Relaxed crystal structures

Ta12CTe48 (P4), no spin, relaxed in r2SCAN+rVV10:
{"group": "P4", "cell": {"a": 9.27, "c": 20.94}, "sites": [["C", "1a", 0, 0, 0.673], ["Ta", "1a", 0, 0, 0.0715], ["Ta", "1a", 0, 0, 0.2629], ["Ta", "1a", 0, 0, 0.4034], ["Ta", "1a", 0, 0, 0.5774], ["Ta", "1a", 0, 0, 0.7687], ["Ta", "1a", 0, 0, 0.9281], ["Ta", "1b", 0.5, 0.5, 0.9314], ["Ta", "1b", 0.5, 0.5, 0.7358], ["Ta", "1b", 0.5, 0.5, 0.5823], ["Ta", "1b", 0.5, 0.5, 0.4305], ["Ta", "1b", 0.5, 0.5, 0.2356], ["Ta", "1b", 0.5, 0.5, 0.0849], ["Te", "4d", 0.2492, 0.0814, 0.3324], ["Te", "4d", 0.0877, 0.2377, 0.8414], ["Te", "4d", 0.2436, 0.0907, 1.0017], ["Te", "4d", 0.097, 0.2252, 0.4951], ["Te", "4d", 0.2473, 0.0961, 0.6668], ["Te", "4d", 0.0979, 0.2145, 0.167], ["Te", "4d", 0.738, 0.5896, 0.6636], ["Te", "4d", 0.5838, 0.7434, 0.1646], ["Te", "4d", 0.7364, 0.5952, 0.0039], ["Te", "4d", 0.5873, 0.741, 0.502], ["Te", "4d", 0.7127, 0.6, 0.3331], ["Te", "4d", 0.5935, 0.7155, 0.8343]]}

TaTe4 (P4/ncc), relaxed in r2SCAN:
{"group": "P4/ncc", "origin": 2, "cell": {"a": 9.352, "c": 20.841}, "sites": [["Ta", "4c", 0.25, 0.25, 0.0683], ["Ta", "4c", 0.25, 0.25, 0.2646], ["Ta", "4c", 0.25, 0.25, 0.4154], ["Te", "16g", 0.009, 0.1643, 0.3356], ["Te", "16g", 0.0137, 0.1569, 0.9968], ["Te", "16g", 0.0378, 0.1532, 0.6663]]}
